Relaxed structures: Im-3m Cs(110) on P6/mmm ThIr5(10-10)

5 cells of Cs(110) on 6 of ThIr5(10-10), with [1-10] along [0001]; the film is strained by +2.9% and −0.5% in the plane and +0.1% along its normal. The learned potential PET-MAD placed the film on the substrate, for up to three pairs of terminations. DFT then relaxed up to 6 Å on each side of the interface, with the rest of the substrate held and the rest of the film rigid, and the same atoms of each slab alone.

The interface (Cs15Ir90Th18), relaxed in r2SCAN+rVV10:
123
Lattice="-8.6655 0 0 -4.3327 -15.8432 0 0 0 38.4" pbc="T T F"
Ir -10.835 -15.692 7.439
Ir -6.502 -15.692 7.439
Ir -10.835 -10.411 7.439
Ir -6.502 -10.411 7.439
Ir -6.502 -5.13 7.439
Ir -2.169 -5.13 7.439
Th -8.703 -13.441 7.69
Th -4.371 -13.441 7.69
Th -8.703 -8.16 7.69
Th -4.371 -8.16 7.69
Th -8.703 -2.879 7.69
Th -4.371 -2.879 7.69
Ir -8.669 -10.762 8.859
Ir -4.336 -10.762 8.859
Ir -8.669 -5.481 8.859
Ir -4.336 -5.481 8.859
Ir -8.669 -0.2 8.859
Ir -4.336 -0.2 8.859
Ir -10.84 -12.166 9.464
Ir -6.508 -12.166 9.464
Ir -6.508 -6.885 9.464
Ir -2.175 -6.885 9.464
Ir -6.508 -1.604 9.464
Ir -2.175 -1.604 9.464
Ir -10.841 -14.826 9.9
Ir -6.508 -14.826 9.9
Ir -10.841 -9.545 9.9
Ir -6.508 -9.545 9.9
Ir -6.508 -4.264 9.9
Ir -2.176 -4.264 9.9
Ir -8.669 -13.314 10.525
Ir -4.336 -13.314 10.525
Ir -8.669 -8.033 10.525
Ir -4.336 -8.033 10.525
Ir -8.669 -2.751 10.525
Ir -4.336 -2.751 10.525
Ir -10.839 -13.16 11.95
Ir -6.507 -13.16 11.95
Th -8.723 -10.624 12.038
Th -4.39 -10.624 12.038
Ir -6.507 -7.879 11.95
Ir -2.174 -7.879 11.95
Th -8.723 -5.343 12.038
Th -4.39 -5.343 12.038
Ir -6.507 -2.598 11.95
Ir -2.174 -2.598 11.95
Th -4.39 -0.062 12.038
Th -0.057 -0.062 12.038
Ir -8.665 -13.203 13.49
Ir -4.333 -13.203 13.49
Ir -8.665 -7.922 13.49
Ir -4.333 -7.922 13.49
Ir -8.665 -2.64 13.49
Ir -4.333 -2.64 13.49
Ir -10.832 -14.523 14.252
Ir -6.499 -14.523 14.252
Ir -10.832 -11.882 14.252
Ir -6.499 -11.882 14.252
Ir -10.832 -9.242 14.252
Ir -6.499 -9.242 14.252
Ir -6.499 -6.601 14.252
Ir -2.166 -6.601 14.252
Ir -6.499 -3.961 14.252
Ir -2.166 -3.961 14.252
Ir -6.499 -1.32 14.252
Ir -2.166 -1.32 14.252
Ir -8.632 -10.573 15.114
Ir -4.299 -10.576 15.116
Ir -8.633 -5.289 15.116
Ir -4.298 -5.29 15.114
Ir -8.634 -0.011 15.113
Ir -4.294 -0.009 15.117
Th -8.852 -13.214 16.437
Th -4.53 -13.21 16.445
Th -8.854 -7.929 16.442
Th -4.516 -7.92 16.439
Th -8.866 -2.639 16.447
Th -4.514 -2.634 16.436
Ir -10.765 -15.836 16.563
Ir -6.435 -15.834 16.57
Ir -10.767 -10.563 16.563
Ir -6.435 -10.537 16.561
Ir -6.435 -5.263 16.561
Ir -2.103 -5.292 16.562
Ir -11.502 -14.488 18.637
Ir -11.489 -11.925 18.649
Ir -7.154 -11.929 18.617
Ir -2.821 -9.201 18.628
Ir -7.157 -6.648 18.628
Ir -7.161 -3.925 18.644
Ir -2.817 -3.919 18.616
Ir -7.17 -1.361 18.639
Ir -7.147 -14.501 18.661
Ir -7.157 -9.213 18.658
Ir -2.82 -6.636 18.665
Ir -2.813 -1.348 18.667
Ir -9.313 -10.573 18.891
Ir -4.98 -10.562 18.891
Ir -9.311 -5.293 18.907
Ir -4.981 -5.285 18.875
Ir -4.985 -0.009 18.858
Ir -0.651 -0.005 18.952
Ir -9.329 -13.221 19.273
Ir -4.992 -13.199 19.292
Ir -9.322 -7.932 19.299
Ir -4.992 -7.925 19.29
Ir -9.325 -2.653 19.297
Ir -4.997 -2.642 19.269
Cs -11.379 -10.133 21.841
Cs -7.032 -5.755 21.843
Cs -7.049 -11.34 21.854
Cs -2.72 -4.553 21.851
Cs -6.928 -0.016 21.855
Cs -6.219 -15.812 26.496
Cs -10.552 -12.644 26.496
Cs -6.219 -9.475 26.496
Cs -1.886 -6.306 26.496
Cs -6.219 -3.138 26.496
Cs -10.55 -15.814 30.849
Cs -6.218 -12.645 30.849
Cs -10.55 -9.476 30.849
Cs -6.218 -6.308 30.849
Cs -1.885 -3.139 30.849

The strained slab of Im-3m Cs(110) alone (Cs15), relaxed in r2SCAN+rVV10:
15
Lattice="-8.6655 0 0 -4.3327 -15.8432 0 0 0 22.4" pbc="T T F"
Cs -10.684 -9.356 6.838
Cs -6.356 -6.215 6.845
Cs -10.697 -15.707 6.892
Cs -6.358 -12.548 6.875
Cs -2.031 -3.038 6.878
Cs -6.177 -15.741 11.209
Cs -10.51 -12.572 11.209
Cs -6.177 -9.404 11.209
Cs -1.844 -6.235 11.209
Cs -6.177 -3.066 11.209
Cs -10.508 -15.742 15.562
Cs -6.176 -12.574 15.562
Cs -10.508 -9.405 15.562
Cs -6.176 -6.236 15.562
Cs -1.843 -3.068 15.562

The interface (Cs15Ir90Th18), relaxed in r2SCAN+rVV10:
123
Lattice="-8.6655 0 0 -4.3327 -15.8432 0 0 0 38.4" pbc="T T F"
Ir -8.665 -10.574 7.534
Ir -4.333 -10.574 7.534
Ir -8.665 -5.293 7.534
Ir -4.333 -5.293 7.534
Ir -8.665 -0.012 7.534
Ir -4.333 -0.012 7.534
Ir -10.831 -14.599 8.017
Ir -6.498 -14.599 8.017
Ir -10.831 -11.824 8.014
Ir -6.498 -11.824 8.014
Ir -10.831 -9.318 8.017
Ir -6.498 -9.318 8.017
Ir -6.498 -6.543 8.014
Ir -2.165 -6.543 8.014
Ir -6.498 -4.037 8.017
Ir -2.165 -4.037 8.017
Ir -6.498 -1.262 8.014
Ir -2.165 -1.262 8.014
Ir -8.666 -13.214 8.182
Ir -4.333 -13.214 8.182
Ir -8.666 -7.933 8.182
Ir -4.333 -7.933 8.182
Ir -8.666 -2.652 8.182
Ir -4.333 -2.652 8.182
Ir -10.832 -13.204 10.166
Ir -6.499 -13.204 10.166
Ir -6.499 -7.923 10.166
Ir -2.166 -7.923 10.166
Ir -6.499 -2.642 10.166
Ir -2.166 -2.642 10.166
Th -8.685 -10.569 10.334
Th -4.352 -10.569 10.334
Th -8.685 -5.288 10.334
Th -4.352 -5.288 10.334
Th -4.352 -0.007 10.334
Th -0.019 -0.007 10.334
Ir -8.663 -13.206 11.682
Ir -4.33 -13.206 11.682
Ir -8.663 -7.925 11.682
Ir -4.33 -7.925 11.682
Ir -8.663 -2.644 11.682
Ir -4.33 -2.644 11.682
Ir -10.832 -14.523 12.478
Ir -6.499 -14.523 12.478
Ir -10.832 -11.882 12.478
Ir -6.499 -11.882 12.478
Ir -10.832 -9.242 12.478
Ir -6.499 -9.242 12.478
Ir -6.499 -6.601 12.478
Ir -2.166 -6.601 12.478
Ir -6.499 -3.961 12.478
Ir -2.166 -3.961 12.478
Ir -6.499 -1.32 12.478
Ir -2.166 -1.32 12.478
Ir -8.665 -10.562 13.24
Ir -4.333 -10.562 13.24
Ir -8.665 -5.281 13.24
Ir -4.333 -5.281 13.24
Ir -4.333 0 13.24
Ir 0 0 13.24
Th -8.659 -13.185 14.603
Th -4.326 -7.917 14.599
Th -8.658 -2.654 14.604
Ir -10.833 -15.833 14.803
Ir -6.5 -15.836 14.801
Th -4.329 -13.186 14.788
Ir -10.845 -10.555 14.8
Ir -6.487 -10.556 14.803
Th -8.657 -7.909 14.793
Ir -6.487 -5.279 14.802
Ir -2.179 -5.269 14.802
Th -4.33 -2.633 14.785
Ir -8.666 -10.675 16.248
Ir -8.666 -15.675 16.267
Ir -4.334 -10.425 16.3
Ir -4.333 -5.399 16.301
Ir -8.666 -5.16 16.252
Ir -8.668 -0.158 16.265
Ir -10.965 -14.499 17.097
Ir -6.374 -14.492 17.076
Ir -10.925 -11.897 17.072
Ir -6.402 -11.89 17.09
Ir -10.717 -9.219 17.082
Ir -6.618 -9.219 17.091
Ir -6.609 -6.608 17.095
Ir -2.05 -6.607 17.098
Ir -6.41 -3.934 17.074
Ir -2.262 -3.932 17.072
Ir -6.365 -1.333 17.09
Ir -2.293 -1.331 17.096
Ir -8.67 -13.241 17.708
Ir -4.335 -7.901 17.668
Ir -8.668 -2.555 17.71
Ir -4.34 -13.149 18.307
Ir -8.665 -7.908 18.328
Ir -4.338 -2.675 18.306
Th -8.66 -10.683 19.038
Th -8.649 -5.119 19.039
Th -8.619 -15.764 19.06
Th -4.296 -10.372 19.093
Th -4.316 -5.441 19.098
Th -8.633 -0.042 19.064
Ir -10.636 -13.16 19.405
Ir -6.711 -13.212 19.406
Ir -6.286 -7.924 19.389
Ir -2.384 -7.932 19.386
Ir -6.71 -2.659 19.405
Ir -1.969 -2.679 19.407
Cs -4.433 -2.928 22.143
Cs -4.45 -12.882 22.151
Cs -8.81 -7.907 22.178
Cs -8.841 -13.367 22.459
Cs -8.816 -2.427 22.458
Cs -6.072 -14.268 26.704
Cs -10.405 -11.1 26.704
Cs -6.072 -7.931 26.704
Cs -1.74 -4.763 26.704
Cs -6.072 -1.594 26.704
Cs -10.404 -14.27 31.057
Cs -6.071 -11.101 31.057
Cs -10.404 -7.932 31.057
Cs -6.071 -4.764 31.057
Cs -1.738 -1.595 31.057
